Relaxed crystal structures

SnSbF5 (Cc), relaxed in r2SCAN:
{"group": "Cc", "cell": {"a": 7.699, "b": 6.917, "c": 9.104, "beta": 101.02}, "sites": [["Sn", "4a", 0, 0.0091, 0], ["Sb", "4a", -0.0103, 0.5242, 0.7882], ["F", "4a", 0.0809, 0.2272, 0.8633], ["F", "4a", -0.0393, 0.2125, 0.1642], ["F", "4a", 0.1152, 0.4486, 0.6352], ["F", "4a", 0.2395, 0.6439, 0.8765], ["F", "4a", 0.2755, 0.0657, 0.1148]]}

AlSnF7 (Imma), relaxed in r2SCAN:
{"group": "Imma", "cell": {"a": 6.931, "b": 10.712, "c": 6.864}, "sites": [["Sn", "4a", 0, 0, 0], ["Al", "4c", 0.25, 0.25, 0.25], ["F", "4e", 0, 0.25, 0.3191], ["F", "8h", 0, 0.9462, 0.2618], ["F", "16j", 0.2016, 0.1312, 0.0688]]}

NiSnF6 (R-3), relaxed in r2SCAN:
{"group": "R-3", "cell": {"a": 5.077, "c": 13.83}, "sites": [["Sn", "3a", 0, 0, 0], ["Ni", "3b", 0, 0, 0.5], ["F", "18f", 0.3001, 0.3321, 0.0827]]}

RhSnF7 (Imma), relaxed in r2SCAN:
{"group": "Imma", "cell": {"a": 7.289, "b": 11.238, "c": 6.596}, "sites": [["Sn", "4a", 0, 0, 0], ["Rh", "4c", 0.25, 0.25, 0.25], ["F", "4e", 0, 0.25, 0.3652], ["F", "8h", 0, 0.9713, 0.282], ["F", "16j", 0.1929, 0.1293, 0.0396]]}

CrSnF7 (Imma), relaxed in r2SCAN:
{"group": "Imma", "cell": {"a": 7.241, "b": 11.061, "c": 6.729}, "sites": [["Sn", "4a", 0, 0, 0], ["Cr", "4c", 0.25, 0.25, 0.25], ["F", "4e", 0, 0.25, 0.3372], ["F", "8h", 0, 0.9583, 0.2721], ["F", "16j", 0.1938, 0.1291, 0.0559]]}

RhSnF7 (C2221), relaxed in r2SCAN:
{"group": "C222_1", "cell": {"a": 20.192, "b": 4.768, "c": 4.676}, "sites": [["Sn", "4a", 0.0741, 0, 0], ["Rh", "4a", 0.7832, 0, 0], ["F", "4b", 0, 0.8386, 0.25], ["F", "8c", 0.0742, 0.318, 0.2397], ["F", "8c", 0.1476, 0.8317, 0.2489], ["F", "8c", 0.2137, 0.338, 0.2503]]}

RhSnF7 (Pnna), relaxed in r2SCAN:
{"group": "Pnna", "cell": {"a": 9.872, "b": 4.696, "c": 11.275}, "sites": [["Sn", "4a", 0, 0, 0], ["Rh", "4c", 0.25, 0, 0.3702], ["F", "4d", 0.164, 0.25, 0.25], ["F", "8e", 0.1698, 0.251, 0.0056], ["F", "8e", 0.0862, 0.7464, 0.1285], ["F", "8e", 0.9197, 0.2267, 0.1181]]}

CrSnF7 (C2221), relaxed in r2SCAN:
{"group": "C222_1", "cell": {"a": 20.093, "b": 4.742, "c": 4.639}, "sites": [["Sn", "4a", 0.075, 0, 0], ["Cr", "4a", 0.7832, 0, 0], ["F", "4b", 0, 0.8397, 0.25], ["F", "8c", 0.0751, 0.3223, 0.2378], ["F", "8c", 0.1487, 0.8415, 0.2588], ["F", "8c", 0.2193, 0.3196, 0.2458]]}

CrSnF7 (P21/c), relaxed in r2SCAN:
{"group": "P2_1/c", "cell": {"a": 12.181, "b": 4.991, "c": 7.491, "beta": 95.51}, "sites": [["Cr", "4e", 0.1086, 0.7497, 0.2789], ["Sn", "4e", 0.3421, 0.2388, 0.3469], ["F", "4e", 0.0261, 0.4375, 0.2076], ["F", "4e", 0.1082, 0.6555, 0.5287], ["F", "4e", 0.2428, 0.5528, 0.2606], ["F", "4e", 0.1869, 0.0706, 0.3504], ["F", "4e", 0.3169, 0.3947, 0.5911], ["F", "4e", 0.3885, 0.9149, 0.4609], ["F", "4e", 0.4686, 0.4427, 0.3138]]}
